Relaxed structures: amorphous SiO2/HfO2 with an oxide layer of 75% W and 25% Ga

Each slab has the added oxide between SiO2 below and HfO2 above. Learned potentials melted, quenched and relaxed it. DFT then relaxed only its middle, for up to 12 steps.

A slab (Ga2Hf24O117Si24W6), relaxed in r2SCAN:
173
Lattice="10.5 0 0 0 10.5 0 0 0 30" pbc="T T F"
O 3.967 4.629 5.107
O 3.258 1.998 5.342
O 1.226 3.705 5.398
O 4.621 7.228 5.44
Si 2.859 3.557 5.702
O 6.643 5.344 5.77
Si 5.016 5.669 5.854
O 6.356 9.007 6.104
O 9.648 1.973 6.17
O 9.304 4.615 6.15
O 8.404 7.239 6.208
O 3.869 9.921 6.159
O 8.76 9.915 6.331
Si 10.417 3.417 6.381
Si 4.815 8.59 6.374
Si 8.084 5.656 6.535
Si 3.644 0.997 6.589
Si 7.81 8.662 6.736
Si 8.967 0.831 7.119
O 5.014 1.647 7.178
O 2.965 3.715 7.313
O 4.716 5.544 7.432
O 2.458 1.23 7.731
O 7.546 1.38 7.677
O 0.539 3.223 7.899
O 4.599 8.04 7.903
O 2.336 6.853 8.087
O 8.011 5.58 8.163
Si 6.07 1.26 8.325
Si 2.073 2.758 8.266
Si 3.93 6.607 8.329
O 9.85 0.458 8.414
O 7.625 8.585 8.369
O 5.637 10.237 8.693
O 10.43 6.488 8.887
O 0.984 8.976 8.979
Si 1.243 7.403 9.187
Si 9.013 5.887 9.399
Si 6.68 9.248 9.493
Si 0.32 10.355 9.504
O 5.99 2.107 9.709
O 2.639 3.31 9.675
O 3.926 5.853 9.786
O 1.362 1.023 9.933
O 7.644 10.191 10.371
Si 3.359 4.5 10.524
O 9.192 4.661 10.525
O 8.259 6.809 10.537
O 6.005 8.258 10.573
O 1.693 7.426 10.75
O 10.088 10.039 10.903
Si 5.201 2.285 11.112
O 4.707 3.812 11.17
Ga 2.404 0.6 11.301
O 3.999 1.259 11.297
Si 8.671 10.057 11.602
O 2.284 4.779 11.672
Si 8.471 5.613 11.671
O 3.86 8.487 11.755
Si 2.286 8.268 12.034
Si 5.411 8.667 12.035
O 1.767 9.777 12.283
O 7.139 5.03 12.364
O 5.851 10.18 12.365
O 6.111 2.221 12.51
O 8.593 8.722 12.523
O 8.279 0.767 12.607
O 9.45 6.245 12.834
O 4.539 5.619 13.004
Si 6.733 0.8 13.14
Ga 2.656 5.7 13.144
O 2.052 7.356 13.321
O 5.868 7.835 13.348
Si 9.156 7.653 13.577
W 5.774 4.527 13.677
O 10.355 8.293 14.487
O 4.643 3.498 14.558
O 7.384 3.623 14.569
O 6.688 0.457 14.693
O 2.376 4.834 14.72
O 8.051 7.417 14.726
Si 6.452 7.375 14.768
O 6.082 5.797 15.003
O 10.489 0.555 15.129
O 10.142 3.399 15.362
O 3.349 10.247 15.428
W 8.531 3.312 15.925
W 10.301 9.542 15.865
O 6.013 8.241 16.067
O 2.663 2.263 16.18
W 3.019 4.038 16.172
O 3.542 7.125 16.239
O 8.171 1.69 16.566
Hf 6.777 0.084 16.674
O 5.269 1.56 16.715
W 3.68 0.72 16.791
O 8.719 9.562 16.794
O 4.548 4.356 17.045
O 1.154 9.326 16.982
O 8.356 4.503 17.292
O 1.838 4.632 17.366
W 4.529 7.867 17.413
O 4.896 9.777 17.511
O 2.799 0.45 18.401
O 5.186 6.553 18.393
O 7.145 0.383 18.651
O 3.108 8.205 18.744
O 7.195 8.211 18.821
O 10.289 0.379 18.906
O 3.325 2.872 18.987
O 6.711 2.896 18.95
O 10.282 8.322 19.011
Hf 5.056 4.124 19.114
Hf 1.412 9.604 19.141
O 10.315 3.305 19.16
Hf 8.598 9.601 19.245
Hf 8.331 4.148 19.318
Hf 1.714 4.147 19.392
O 3.576 5.207 19.983
O 6.56 5.163 19.983
O 8.848 5.911 20.049
O 1.281 5.904 20.166
Hf 6.704 1.474 20.442
Hf 6.861 7.101 20.367
O 5.006 0.429 20.503
Hf 3.388 1.514 20.529
Hf 10.278 1.669 20.493
Hf 3.247 7.079 20.493
Hf 10.28 7.112 20.567
O 1.589 0.473 20.665
O 8.537 0.469 20.776
O 1.605 8.329 20.942
O 1.579 2.977 21.022
O 5.029 2.968 20.951
O 8.514 2.975 20.974
O 5.04 7.864 20.954
O 8.526 8.306 21.015
O 3.299 1.801 22.641
O 6.796 1.803 22.639
O 10.294 1.801 22.636
O 3.299 7.051 22.639
O 6.792 7.052 22.641
O 10.297 7.05 22.637
O 3.3 4.328 22.832
O 6.793 4.329 22.834
O 10.299 4.326 22.832
O 3.299 9.578 22.833
O 6.795 9.58 22.831
O 10.297 9.578 22.832
Hf 1.549 3.212 23.119
Hf 5.046 3.211 23.124
Hf 8.546 3.213 23.121
Hf 1.547 8.464 23.118
Hf 5.047 8.461 23.122
Hf 8.546 8.464 23.121
Hf 3.299 0.547 24.224
Hf 6.798 0.549 24.223
Hf 10.298 0.551 24.221
Hf 3.299 5.798 24.223
Hf 6.796 5.797 24.225
Hf 10.298 5.798 24.22
O 1.543 1.844 24.593
O 5.051 1.842 24.599
O 8.549 1.843 24.596
O 8.546 4.648 24.647
O 1.55 4.65 24.647
O 1.544 7.092 24.59
O 5.047 7.091 24.597
O 8.549 7.089 24.591
O 1.55 9.902 24.645
O 8.546 9.9 24.647
O 5.045 4.648 24.654
O 5.048 9.899 24.65

A slab (Ga2Hf24O117Si24W6), relaxed in r2SCAN:
173
Lattice="10.5 0 0 0 10.5 0 0 0 31" pbc="T T F"
O 2.502 4.258 5.427
O 5.231 5.897 5.649
O 10.445 3.09 5.845
Si 3.899 4.96 6.076
O 7.493 2.953 6.271
O 7.966 6.501 6.306
Si 1.437 3.488 6.44
O 4.702 3.563 6.404
Si 9.06 3.06 6.786
Si 6.396 6.218 6.793
O 0.376 6.528 6.819
O 3.147 6.063 7.049
O 2.119 2.193 7.104
Si 6.14 3.351 7.153
Si 9.309 6.097 7.189
O 9.16 4.525 7.43
O 5.918 7.503 7.649
O 6.425 4.864 7.73
Si 1.668 5.991 7.739
O 9.197 1.808 7.819
O 1.319 4.409 7.8
O 5.834 2.175 8.223
O 5.696 10.062 8.387
O 3.481 0.656 8.469
O 9.209 6.753 8.637
Si 2.323 1.757 8.656
Si 6.169 8.598 8.808
Si 5.029 0.92 8.887
O 7.749 8.847 8.999
O 0.892 1.212 9.178
O 1.892 6.64 9.219
Si 9.854 1.72 9.301
O 10.418 9.034 9.439
Si 9.058 8.102 9.503
O 9.868 3.29 9.698
O 2.96 2.792 9.781
O 5.566 8.052 10.203
O 8.981 0.884 10.334
O 4.995 1.235 10.487
Si 0.918 9.212 10.694
O 2.483 9.752 10.687
Si 1.448 6.314 10.792
Si 3.894 2.301 11.039
O 0.296 5.237 10.993
O 8.849 7.76 11.073
Si 9.955 3.86 11.191
O 1.009 7.755 11.399
Si 5.575 7.531 11.718
O 4.65 3.486 11.781
O 8.49 4.331 11.768
O 5.504 5.931 11.783
O 2.584 5.814 11.854
O 0.577 10.385 11.874
Si 2.214 0.113 12.079
Ga 9.204 1.148 12.144
O 2.921 1.539 12.112
O 10.463 2.652 12.142
O 4.284 8.175 12.435
Si 8.348 8.477 12.422
O 6.811 8.048 12.619
Si 5.197 4.661 12.733
O 8.629 9.977 12.718
O 8.018 2.098 13.208
Si 8.026 3.687 13.194
O 6.53 4.26 13.543
Si 2.584 5.713 13.48
O 2.57 9.827 13.46
O 9.174 7.628 13.672
Si 3.455 8.513 13.741
O 4.008 5.011 13.816
O 1.288 4.917 14.076
O 2.572 7.217 14.162
O 9.085 4.347 14.295
Si 10.47 4.677 14.986
O 4.466 8.948 14.974
W 9.379 7.919 15.434
O 9.441 9.669 15.52
O 10.245 6.128 15.806
O 6.351 0.029 16.113
O 0.221 3.581 16.195
O 7.827 7.555 16.251
W 4.521 9.651 16.688
O 0.336 8.228 16.814
O 3.623 0.656 16.917
O 2.515 2.983 16.892
O 7.669 4.873 17.012
O 8.191 1.884 17.199
O 2.31 5.721 17.158
O 0.411 1.113 17.278
O 3.414 8.437 17.375
Ga 10.303 9.893 17.455
W 7.138 0.622 17.639
O 5.616 6.733 17.679
W 0.803 2.777 17.799
W 7.407 6.323 17.847
Hf 0.597 6.394 17.838
O 5.609 1.775 17.956
O 8.529 9.834 18.016
W 3.915 2.542 18.092
O 4.535 4.206 18.061
O 5.645 9.52 18.161
Hf 3.67 6.454 18.332
O 9.092 6.827 18.482
O 0.065 4.49 18.569
O 2.206 2.26 19.025
O 1.766 7.241 19.187
O 0.27 9.552 19.352
O 10.318 2.369 19.576
O 7.128 5.459 19.556
O 7.159 0.324 19.753
O 4.108 7.952 19.865
O 7.217 8.155 19.935
O 4.311 2.566 19.972
O 7.297 3.019 19.998
O 3.712 10.412 19.983
Hf 9.031 4.07 20.068
O 3.822 5.403 20.141
Hf 2.165 9.061 20.178
Hf 8.872 9.428 20.174
Hf 5.544 9.458 20.273
Hf 5.566 4.216 20.365
O 9.048 5.565 21.27
O 1.766 0.254 21.419
O 9.1 0.474 21.418
Hf 3.597 1.38 21.494
Hf 7.27 1.61 21.478
Hf 0.362 1.687 21.484
Hf 7.549 6.805 21.482
Hf 4.058 6.837 21.576
O 5.549 0.451 21.691
O 5.784 5.657 21.753
O 8.93 8.302 21.843
O 2.087 2.767 21.924
O 9.146 2.973 21.861
O 2.379 8.093 21.867
O 5.668 2.997 21.982
O 5.567 8.211 21.954
O 0.362 1.752 23.597
O 3.86 1.752 23.597
O 7.362 1.755 23.596
O 0.363 7.003 23.599
O 3.861 7.003 23.6
O 7.365 7.004 23.599
O 0.368 4.28 23.794
O 3.867 4.279 23.793
O 7.367 4.281 23.791
O 0.366 9.528 23.793
O 3.866 9.528 23.793
O 7.366 9.53 23.79
Hf 2.116 3.164 24.083
Hf 5.617 3.165 24.081
Hf 9.117 3.166 24.081
Hf 2.115 8.415 24.084
Hf 5.616 8.416 24.082
Hf 9.116 8.416 24.083
Hf 0.366 0.501 25.181
Hf 3.867 0.501 25.181
Hf 7.367 0.502 25.179
Hf 3.868 5.749 25.183
Hf 0.368 5.751 25.183
Hf 7.368 5.75 25.182
O 2.113 1.794 25.556
O 5.614 1.795 25.552
O 9.114 1.795 25.552
O 2.119 4.602 25.608
O 5.619 4.604 25.607
O 9.118 4.604 25.607
O 2.113 7.044 25.558
O 5.614 7.045 25.555
O 9.116 7.045 25.556
O 2.117 9.853 25.607
O 5.618 9.854 25.606
O 9.116 9.854 25.607

A slab (Ga2Hf24O117Si24W6), relaxed in r2SCAN:
173
Lattice="10.5 0 0 0 10.5 0 0 0 30" pbc="T T F"
O 4.016 4.548 5.176
O 9.2 5.596 5.248
O 1.372 5.433 5.296
O 5.059 8.904 5.257
O 6.581 5.103 5.382
O 3.246 7.139 5.356
O 7.426 7.683 5.422
O 5.934 2.507 5.54
O 7.062 10.428 5.494
O 8.515 2.015 5.643
O 2.529 9.743 5.635
O 0.161 3.307 5.816
Si 5.436 4.038 5.848
Si 2.9 5.617 5.764
Si 7.759 6.128 5.831
O 0.315 0.647 5.946
Si 3.629 8.592 5.928
Si 6.535 8.962 5.923
Si 0.003 4.905 5.969
Si 7.073 1.446 6.074
Si 9.963 1.967 6.346
Si 1.467 10.311 6.719
O 2.956 5.472 7.389
O 7.894 6.068 7.442
O 0.84 8.974 7.438
O 5.168 4.098 7.463
O 10.377 5.223 7.568
O 3.792 8.636 7.564
O 6.391 8.9 7.562
O 7.075 1.338 7.692
O 2.117 0.875 7.793
O 5.305 6.587 7.923
O 9.82 1.981 7.966
Si 4.356 5.309 8.187
O 4.625 1.343 8.272
Si 5.158 8.145 8.305
Si 9.157 5.873 8.421
Si 0.066 8.681 8.84
Si 6.097 1.593 8.941
O 9.662 7.345 8.896
Si 3.188 1.15 8.994
O 9.682 10.021 9.048
Si 9.809 1.108 9.309
O 6.508 3.038 9.587
O 8.648 4.859 9.588
O 4.047 5.264 9.758
O 5.074 8.282 9.893
O 3.193 2.451 9.995
O 3.039 10.384 9.993
O 6.104 0.497 10.137
O 1.117 8.56 10.056
O 0.607 1.53 10.2
O 8.569 1.438 10.268
Si 7.448 4.109 10.396
O 6.412 5.215 10.909
Si 2.101 9.465 10.947
Si 4.827 5.288 11.183
Si 4.662 8.227 11.463
Si 3.51 2.575 11.601
Si 5.844 0.453 11.735
O 8.065 3.424 11.739
O 3.106 8.523 11.748
Si 0.83 1.389 11.815
Si 8.434 1.854 11.832
O 4.157 4.026 11.964
O 4.758 6.694 11.992
O 1.275 10.347 12.029
O 4.578 1.428 12.07
O 5.546 9.407 12.168
O 2.041 2.355 12.303
O 7.214 0.986 12.466
O 9.89 1.642 12.547
O 0.317 8.215 14.358
O 0 3.821 14.728
O 3.836 2.998 14.778
O 7.914 5.172 15.742
O 9.011 1.838 15.988
W 0.156 8.629 15.997
W 10.475 2.89 16.14
O 1.743 2.288 16.238
W 3.551 3.842 16.225
O 5.063 4.953 16.302
O 2.202 5.075 16.322
O 5.38 8.848 16.311
O 9.072 9.428 16.344
O 1.407 9.806 16.491
O 6.609 0.873 16.757
W 6.792 5.037 17.01
O 3.769 0.398 17.1
O 0.234 7.182 17.092
W 5.384 10.155 17.388
Hf 8.459 0.469 17.505
Ga 1.972 0.815 17.468
O 10.401 4.09 17.567
Ga 1.022 5.608 17.619
O 3.807 2.957 17.748
O 0.053 1.337 17.919
O 7.165 3.512 17.855
O 6.965 6.491 18.033
O 3.418 7.318 18.113
O 6.989 9.561 18.425
O 4.62 9.572 19.241
O 2.273 1.122 19.303
O 8.485 1.351 19.346
O 1.288 6.183 19.315
O 5.419 1.526 19.526
O 9.182 9.228 19.532
Hf 0.029 2.62 19.576
O 1.819 3.651 19.611
O 9.065 6.678 19.558
Hf 7.413 7.87 19.615
O 5.332 4.16 19.69
W 3.662 7.964 19.671
O 1.928 8.907 19.711
O 8.896 3.81 19.782
Hf 3.694 2.698 19.858
Hf 7.026 2.811 19.925
O 5.421 7.3 19.967
Hf 0.159 7.833 20.058
O 3.387 6.538 20.941
O 0.131 1.181 20.976
Hf 1.958 0.032 21.064
Hf 5.37 0.13 21.073
Hf 8.818 0.086 21.061
Hf 1.771 5.135 21.071
Hf 8.93 5.316 21.131
Hf 5.391 5.524 21.135
O 7.237 6.465 21.234
O 7.112 9.221 21.33
O 3.64 1.281 21.383
O 7.112 1.279 21.405
O 0.145 3.917 21.547
O 3.58 4.031 21.529
O 0.171 6.496 21.546
O 3.686 9.223 21.538
O 7.068 4.018 21.575
O 0.161 9.238 21.597
O 1.877 5.128 23.201
O 5.379 5.129 23.2
O 8.877 5.128 23.199
O 1.875 10.38 23.212
O 5.378 10.379 23.21
O 8.875 10.38 23.215
O 1.877 2.599 23.399
O 5.374 2.6 23.4
O 8.875 2.601 23.401
O 1.877 7.854 23.404
O 5.375 7.853 23.404
O 8.877 7.853 23.405
Hf 0.127 3.714 23.681
Hf 3.626 3.713 23.684
Hf 7.125 3.715 23.682
Hf 0.127 8.968 23.697
Hf 3.627 8.966 23.694
Hf 7.126 8.967 23.695
Hf 1.876 1.131 24.794
Hf 5.375 1.129 24.793
Hf 8.874 1.132 24.796
Hf 1.876 6.375 24.787
Hf 5.375 6.376 24.787
Hf 8.875 6.375 24.787
O 0.126 2.276 25.211
O 3.624 2.274 25.215
O 7.124 2.276 25.212
O 0.126 5.08 25.157
O 3.627 5.08 25.157
O 7.128 5.081 25.157
O 0.126 7.52 25.215
O 3.624 7.52 25.216
O 7.124 7.521 25.215
O 0.127 10.334 25.172
O 3.63 10.332 25.168
O 7.124 10.334 25.171

A slab (Ga2Hf24O117Si24W6), relaxed in r2SCAN:
173
Lattice="10.5 0 0 0 10.5 0 0 0 30" pbc="T T F"
O 4.233 2.712 5.126
O 6.726 3.791 5.056
O 1.91 1.123 5.516
O 9.252 4.657 5.552
Si 5.255 3.833 5.741
O 4.84 5.424 5.72
O 0.233 6.815 5.869
O 0.331 9.541 5.891
Si 3.357 1.663 6.042
Si 7.985 3.82 6.084
O 4.16 0.255 6.27
O 8.543 8.26 6.345
O 8.288 2.269 6.403
Si 10.364 5.351 6.508
Si 10.164 8.204 6.504
Si 1.011 0.326 6.617
O 1.026 4.237 6.651
O 6.202 9.382 6.744
O 4.175 7.852 6.876
Si 4.406 6.244 7.086
Si 4.647 9.438 7.123
O 10.489 1.35 7.322
O 2.946 2.609 7.323
O 5.408 3.419 7.338
Si 7.622 9.087 7.398
O 7.623 4.59 7.474
O 3.037 5.492 7.476
Si 8.918 1.454 7.641
Si 2.288 4.052 7.652
O 8.337 10.475 7.734
O 1.908 10.267 7.841
O 9.9 5.67 8.04
O 10.433 8.205 8.118
Si 6.268 4.406 8.327
O 5.475 5.844 8.294
O 4.267 9.809 8.664
O 7.386 8.302 8.783
O 8.599 2.178 9.038
Si 10.288 6.881 9.046
Si 2.807 10.305 9.169
O 2 4.066 9.288
O 6.548 3.628 9.72
O 1.125 6.46 9.827
O 3.189 1.16 9.985
O 9.215 7.178 10.223
O 1.979 9.406 10.233
Si 7.772 2.706 10.321
Si 7.75 7.853 10.26
Si 1.597 5.069 10.519
O 6.721 6.735 10.774
O 7.693 9.211 11.137
O 5.293 0.017 11.225
O 7.434 1.365 11.164
Si 3.988 0.981 11.403
O 8.56 3.639 11.355
O 0.494 4.355 11.436
O 2.703 5.578 11.623
Si 6.828 10.469 11.667
Si 1.845 9.6 11.839
O 4.338 2.431 11.963
Si 5.92 6.442 12.146
O 4.556 7.334 12.084
O 5.513 4.864 12.22
O 0.464 10.355 12.281
O 3.033 0.073 12.357
Si 9.789 3.862 12.392
O 1.986 8.099 12.422
Si 3.062 6.887 12.508
O 10.281 2.41 13.009
O 6.929 10.19 13.297
W 5.111 3.465 13.406
O 6.81 6.806 13.407
Si 0.212 0.936 13.483
O 9.373 4.936 13.515
O 6.417 2.407 13.66
O 3.13 6.595 14.14
O 3.552 3.062 14.334
Ga 8.24 6.136 14.281
O 9.456 0.332 14.379
O 1.47 0.847 14.479
O 8.866 7.96 14.478
W 8.135 9.595 14.562
O 5.543 4.57 14.913
O 4.863 8.698 15.033
W 3.464 7.856 15.512
O 2.152 9.05 15.559
O 1.73 4.989 15.921
Ga 3.115 3.699 15.965
O 7.682 5.585 15.952
O 7.491 9.806 16.11
W 1.912 0.584 16.319
O 7.194 2.845 16.283
O 1.978 2.367 16.579
W 6.492 4.335 16.608
O 3.761 7.106 17.119
O 0.493 0.178 17.192
O 3.469 0.154 17.152
O 9.91 3.824 17.24
O 4.527 3.882 17.16
O 10.292 6.774 17.244
W 0.577 5.158 17.31
O 7.041 4.595 18.393
O 1.935 4.961 18.553
O 7.979 1.722 18.985
O 5.277 8.896 19.02
O 8.07 8.928 18.964
O 5.232 1.824 19.065
O 2.732 1.852 19.079
O 0.054 8.929 19.114
O 2.752 8.91 19.055
O 10.457 1.835 19.168
O 10.047 5.324 19.243
Hf 3.998 7.313 19.236
Hf 9.353 7.333 19.183
Hf 3.908 0.129 19.282
Hf 9.134 3.377 19.273
Hf 3.978 3.453 19.268
O 4.729 5.404 19.291
Hf 9.229 0.105 19.416
O 7.676 6.852 20.28
Hf 6.6 1.793 20.544
Hf 6.402 5.279 20.488
O 2.435 6.931 20.533
Hf 6.63 8.827 20.5
Hf 1.384 1.868 20.59
Hf 1.196 5.285 20.593
Hf 1.415 8.859 20.581
O 7.711 3.65 20.707
O 2.489 3.712 20.736
O 2.513 0.112 20.837
O 7.782 0.062 20.859
O 5.249 0.071 20.978
O 10.486 0.085 21.041
O 5.191 3.512 20.982
O 10.429 3.555 21.008
O 5.243 7.184 21.002
O 10.422 7.151 20.976
O 1.114 1.842 22.675
O 6.364 1.845 22.674
O 1.112 5.332 22.676
O 6.363 5.335 22.676
O 1.11 8.833 22.672
O 6.36 8.838 22.671
O 3.837 1.835 22.875
O 9.085 1.836 22.869
O 3.834 5.333 22.875
O 9.084 5.335 22.872
O 3.832 8.831 22.869
O 9.083 8.836 22.863
Hf 4.946 0.083 23.156
Hf 10.198 0.086 23.155
Hf 4.951 3.585 23.163
Hf 10.201 3.586 23.159
Hf 4.946 7.083 23.158
Hf 10.197 7.085 23.155
Hf 2.362 1.832 24.262
Hf 7.612 1.834 24.259
Hf 2.36 5.33 24.264
Hf 7.612 5.335 24.261
Hf 2.359 8.829 24.259
Hf 7.611 8.835 24.255
O 1.064 0.086 24.628
O 6.315 0.088 24.628
O 1.067 3.585 24.637
O 6.318 3.588 24.638
O 1.063 7.082 24.631
O 6.316 7.089 24.63
O 3.504 0.077 24.682
O 8.756 0.083 24.68
O 3.51 3.581 24.688
O 8.76 3.583 24.682
O 3.505 7.082 24.686
O 8.756 7.088 24.68

A slab (Ga2Hf24O117Si24W6), relaxed in r2SCAN:
173
Lattice="10.5 0 0 0 10.5 0 0 0 31" pbc="T T F"
O 2.177 1.953 5.352
O 4.917 3.121 5.614
O 10.025 1.533 5.77
O 7.594 2.522 5.867
O 1.139 9.95 5.872
O 7.888 10.375 5.999
Si 1.027 1.058 6.131
Si 3.613 2.255 6.125
O 4.228 0.771 6.299
Si 8.544 1.323 6.415
O 7.317 7.693 6.396
Si 6.32 3.353 6.451
O 6.665 4.953 6.459
O 0.892 7.412 6.611
O 9.104 5.886 6.732
O 3.289 8.769 6.75
Si 1.653 8.799 6.92
O 0.946 4.78 6.953
Si 7.544 6.204 7.039
Si 7.343 9.203 7
Si 0.102 6.146 7.261
Si 4.272 9.977 7.269
O 3.107 3.1 7.425
O 5.803 9.532 7.391
O 1.308 1.248 7.736
O 6.145 2.661 7.93
Si 2.081 4.221 7.961
O 8.712 1.345 8.06
O 3.034 5.487 8.316
O 8.376 9.32 8.28
O 1.35 9.315 8.461
O 7.179 6.339 8.618
O 3.615 0.023 8.654
Si 2.012 0.276 8.848
O 10.498 6.438 8.841
O 5.126 4.699 8.961
Si 8.544 0.18 9.184
O 1.21 3.926 9.295
Si 5.755 3.295 9.377
O 9.136 4.466 9.387
Si 3.998 5.632 9.59
Si 0.1 5.038 9.765
Si 7.78 5.258 9.79
O 4.537 7.149 9.955
O 7.366 0.739 10.206
O 1.719 0.967 10.22
O 9.775 10.442 10.19
O 4.828 2.332 10.312
O 6.957 3.918 10.261
O 3.441 4.932 10.932
O 8.067 6.152 11.085
O 6.696 8.337 11.25
O 0.357 5.21 11.34
Si 5.176 7.759 11.317
O 9.457 8.314 11.683
Si 9.751 9.901 11.724
Si 7.245 0.893 11.832
Si 1.512 1.232 11.772
Si 4.572 1.855 11.844
Si 8.035 7.541 11.895
O 4.122 8.834 12.012
O 0.667 2.574 12.074
O 5.635 0.63 12.165
O 3.073 1.401 12.241
O 5.236 6.543 12.418
O 0.665 10.443 12.357
O 8.418 10.484 12.473
O 7.447 2.318 12.586
Ga 3.88 5.242 12.642
O 4.967 3.112 12.857
W 0.727 4.256 12.983
O 2.131 5.518 13.306
O 7.792 7.295 13.453
Si 6.486 3.12 13.627
O 6.972 4.619 13.74
O 9.806 4.661 13.8
W 4.119 9.222 13.87
Hf 6.303 6.342 14.323
O 1.618 3.401 14.404
O 4.421 5.31 14.449
O 5.602 8.508 14.465
O 3.891 0.363 14.553
O 2.912 8.301 14.684
O 6.339 2.441 15.105
Hf 2.74 4.758 15.385
O 8.578 1.114 15.899
O 1.798 6.293 16.035
O 1.425 1.046 16.327
O 6.332 5.945 16.286
Hf 3.419 1.144 16.455
O 5.552 0.402 16.602
O 3.356 3.176 16.567
W 7.152 1.604 16.669
O 4.745 7.923 17.041
O 0.237 9.025 17.073
Hf 2.728 7.58 17.151
O 7.682 8.385 17.334
O 2.681 9.721 17.294
Si 1.106 10.348 17.362
O 3.837 5.625 17.523
O 10.162 6.204 17.581
O 7.441 3.036 17.725
Ga 9.386 7.934 17.669
Hf 6.063 9.324 17.846
W 5.697 6.11 17.965
O 7.422 0.491 18.247
O 3.774 1.543 18.423
Hf 3.446 3.654 18.645
O 7.329 5.642 18.599
O 0.601 0.632 18.748
O 1.56 4.53 18.786
O 5.322 4.474 19.016
O 1.972 7.209 18.975
W 0.281 5.749 19.229
O 5.71 7.56 19.179
O 9.679 7.569 19.484
Hf 7.423 3.859 19.672
O 5.499 10.125 19.678
O 9.44 4.738 19.788
O 2.217 9.74 19.869
Hf 3.766 0.704 20.346
Hf 7.395 0.707 20.333
O 8.685 2.344 20.306
O 9.262 10.184 20.254
O 6.038 2.32 20.422
O 3.032 2.842 20.373
W 0.593 0.086 20.567
Hf 2.385 7.885 20.918
O 0.786 6.274 21.083
Hf 5.596 8.155 21.112
O 4.004 6.605 21.185
Hf 8.931 8.238 21.175
O 7.504 6.736 21.274
O 7.247 9.348 21.331
O 1.972 1.049 21.401
O 0.543 8.957 21.474
O 3.936 9.205 21.452
O 7.487 4.021 21.866
O 10.343 1.065 22.132
O 0.544 3.694 22.136
O 4.107 3.938 22.223
O 4.26 1.375 22.283
O 7.48 1.397 22.368
Hf 9.239 2.822 22.402
Hf 2.395 2.937 22.414
Hf 5.789 2.886 22.545
O 2.26 7.316 22.935
O 5.761 7.315 22.929
O 9.274 7.312 22.933
Hf 0.531 5.778 23.133
Hf 4.031 5.782 23.131
Hf 7.536 5.779 23.131
O 2.28 4.793 23.63
O 5.781 4.795 23.628
O 9.28 4.789 23.639
O 2.264 9.886 23.611
O 5.77 9.888 23.599
O 9.264 9.882 23.614
Hf 4.011 0.487 24.148
Hf 0.51 0.485 24.159
Hf 7.513 0.487 24.16
O 2.27 1.823 24.314
O 5.769 1.823 24.316
O 9.271 1.819 24.331
Hf 2.267 8.218 24.74
Hf 5.768 8.223 24.735
Hf 9.27 8.215 24.741
O 0.521 6.964 24.878
O 4.021 6.968 24.872
O 7.521 6.97 24.869
O 0.516 9.405 25.46
O 4.023 9.409 25.451
O 7.51 9.408 25.46
